Relaxed structures from a DFT study of CH2NH adsorbed on Si-terminated CoSi2(111)

They can include metastable forms and reference structures, such as a clean host or a free molecule. Learned potentials proposed many of the starting structures, and made any amorphous part.

A slab (CCo36H3NSi72), relaxed in rev-vdW-DF2 with the first 54 atoms held:
113
Lattice="11.3475 0 0 -5.6737 9.8272 0 0 0 25" pbc="T T F"
Si 0 2.184 6
Si 3.783 2.184 6
Si 7.565 2.184 6
Si -1.891 5.46 6
Si 1.891 5.46 6
Si 5.674 5.46 6
Si -3.782 8.735 6
Si 0 8.735 6
Si 3.783 8.735 6
Co 1.891 1.092 6.772
Co 5.674 1.092 6.772
Co 9.456 1.092 6.772
Co 0 4.368 6.772
Co 3.783 4.368 6.772
Co 7.565 4.368 6.772
Co -1.891 7.643 6.772
Co 1.891 7.643 6.772
Co 5.674 7.643 6.772
Si 0 0 7.544
Si 3.783 0 7.544
Si 7.565 0 7.544
Si -1.891 3.276 7.544
Si 1.891 3.276 7.544
Si 5.674 3.276 7.544
Si -3.783 6.552 7.544
Si 0 6.552 7.544
Si 3.783 6.552 7.544
Si 1.891 1.092 9.088
Si 5.674 1.092 9.088
Si 9.456 1.092 9.088
Si 0 4.368 9.088
Si 3.783 4.368 9.088
Si 7.565 4.368 9.088
Si -1.891 7.643 9.088
Si 1.891 7.643 9.088
Si 5.674 7.643 9.088
Co 0 0 9.861
Co 3.783 0 9.861
Co 7.565 0 9.861
Co -1.891 3.276 9.861
Co 1.891 3.276 9.861
Co 5.674 3.276 9.861
Co -3.783 6.552 9.861
Co 0 6.552 9.861
Co 3.783 6.552 9.861
Si 0 2.184 10.633
Si 3.783 2.184 10.633
Si 7.565 2.184 10.633
Si -1.891 5.46 10.633
Si 1.891 5.46 10.633
Si 5.674 5.46 10.633
Si -3.782 8.735 10.633
Si 0 8.735 10.633
Si 3.783 8.735 10.633
Si -1.858 3.261 12.186
Si 1.923 3.266 12.182
Si 5.708 3.258 12.192
Si -3.76 6.526 12.192
Si 0.031 6.526 12.195
Si 3.82 6.528 12.197
Si -5.639 9.821 12.193
Si -1.862 9.811 12.19
Si 1.928 9.807 12.191
Co 3.812 2.173 12.939
Co 7.6 2.167 12.938
Co -1.876 5.442 12.937
Co 1.929 5.445 12.948
Co -3.756 8.712 12.931
Co 0.028 8.719 12.934
Co 3.82 8.719 12.935
Co 0.028 2.181 12.954
Co 5.702 5.432 12.951
Si 1.913 1.078 13.681
Si 5.698 1.081 13.7
Si 9.487 1.08 13.708
Si 3.799 4.348 13.735
Si 7.589 4.343 13.732
Si 0.024 4.37 13.717
Si -1.869 7.627 13.707
Si 1.921 7.632 13.707
Si 5.698 7.62 13.714
Si 7.57 2.148 15.238
Si -1.905 5.449 15.235
Si -3.76 8.706 15.242
Si 0.031 8.74 15.237
Si 3.827 8.732 15.25
Si 0.038 2.217 15.264
Si 3.822 2.157 15.256
Si 1.901 5.432 15.278
Si 5.696 5.401 15.273
Co 1.924 1.064 15.959
Co 5.7 1.072 16.01
Co 9.501 1.095 16.011
Co -0.016 4.466 16.027
Co -1.881 7.625 16.018
Co 1.948 7.645 16.01
Co 5.699 7.6 16.019
Co 3.765 4.323 16.053
Co 7.624 4.319 16.06
Si 0.042 6.667 16.635
Si -5.641 9.798 16.649
Si 5.687 3.263 16.71
Si 3.809 6.528 16.687
Si 7.576 6.529 16.699
Si -1.881 9.811 16.681
Si 1.931 9.826 16.68
Si 1.874 3.21 16.798
Si 9.464 3.189 16.813
N -0.591 3.918 17.884
C 0.688 3.336 18.381
H -0.928 4.687 18.473
H 0.538 2.338 18.825
H 1.112 4.011 19.14

A slab (CCo36H3NSi72), relaxed in rev-vdW-DF2 with the first 54 atoms held:
113
Lattice="11.3475 0 0 -5.6737 9.8272 0 0 0 25" pbc="T T F"
Si 0 2.184 6
Si 3.783 2.184 6
Si 7.565 2.184 6
Si -1.891 5.46 6
Si 1.891 5.46 6
Si 5.674 5.46 6
Si -3.782 8.735 6
Si 0 8.735 6
Si 3.783 8.735 6
Co 1.891 1.092 6.772
Co 5.674 1.092 6.772
Co 9.456 1.092 6.772
Co 0 4.368 6.772
Co 3.783 4.368 6.772
Co 7.565 4.368 6.772
Co -1.891 7.643 6.772
Co 1.891 7.643 6.772
Co 5.674 7.643 6.772
Si 0 0 7.544
Si 3.783 0 7.544
Si 7.565 0 7.544
Si -1.891 3.276 7.544
Si 1.891 3.276 7.544
Si 5.674 3.276 7.544
Si -3.783 6.552 7.544
Si 0 6.552 7.544
Si 3.783 6.552 7.544
Si 1.891 1.092 9.088
Si 5.674 1.092 9.088
Si 9.456 1.092 9.088
Si 0 4.368 9.088
Si 3.783 4.368 9.088
Si 7.565 4.368 9.088
Si -1.891 7.643 9.088
Si 1.891 7.643 9.088
Si 5.674 7.643 9.088
Co 0 0 9.861
Co 3.783 0 9.861
Co 7.565 0 9.861
Co -1.891 3.276 9.861
Co 1.891 3.276 9.861
Co 5.674 3.276 9.861
Co -3.783 6.552 9.861
Co 0 6.552 9.861
Co 3.783 6.552 9.861
Si 0 2.184 10.633
Si 3.783 2.184 10.633
Si 7.565 2.184 10.633
Si -1.891 5.46 10.633
Si 1.891 5.46 10.633
Si 5.674 5.46 10.633
Si -3.782 8.735 10.633
Si 0 8.735 10.633
Si 3.783 8.735 10.633
Si -1.861 3.282 12.197
Si 1.916 3.259 12.187
Si 5.703 3.255 12.186
Si -3.753 6.536 12.186
Si 0.02 6.541 12.189
Si 3.81 6.542 12.185
Si -5.633 9.803 12.196
Si -1.868 9.808 12.19
Si 1.893 9.803 12.198
Co 0.027 2.164 12.933
Co 3.805 2.165 12.928
Co 7.595 2.17 12.93
Co 5.701 5.442 12.92
Co 1.917 5.451 12.918
Co 3.8 8.727 12.924
Co -1.87 5.474 12.977
Co -3.736 8.706 12.963
Co -0.007 8.709 12.976
Si 1.913 1.074 13.719
Si 5.695 1.086 13.71
Si 9.478 1.08 13.711
Si 0.022 4.357 13.695
Si 3.796 4.353 13.687
Si 7.582 4.358 13.712
Si 1.907 7.632 13.71
Si 5.69 7.629 13.691
Si -1.877 7.633 13.821
Si 0.026 2.174 15.249
Si 3.8 2.184 15.233
Si 7.59 2.195 15.244
Si 1.935 5.439 15.213
Si 5.638 5.422 15.203
Si 3.793 8.726 15.236
Si -1.891 5.468 15.292
Si -3.757 8.699 15.265
Si -0.007 8.721 15.293
Co 1.903 1.061 16.029
Co 5.717 1.093 16.012
Co 9.471 1.087 16.018
Co 3.784 4.346 16
Co 0.02 4.368 15.983
Co 7.573 4.379 16.023
Co 1.899 7.638 16.012
Co 5.681 7.623 15.982
Co -1.878 7.65 16.307
Si 3.826 0.134 16.693
Si -1.875 3.27 16.676
Si 1.893 3.262 16.695
Si 5.682 3.276 16.688
Si 0.097 6.507 16.667
Si 3.789 6.539 16.683
Si 1.921 9.823 16.692
Si 5.665 9.81 16.678
Si 7.388 6.458 16.779
N -2.912 7.331 17.975
C -1.578 6.961 18.266
H -3.252 8.214 18.376
H -1.477 5.887 18.474
H -1.072 7.611 18.988
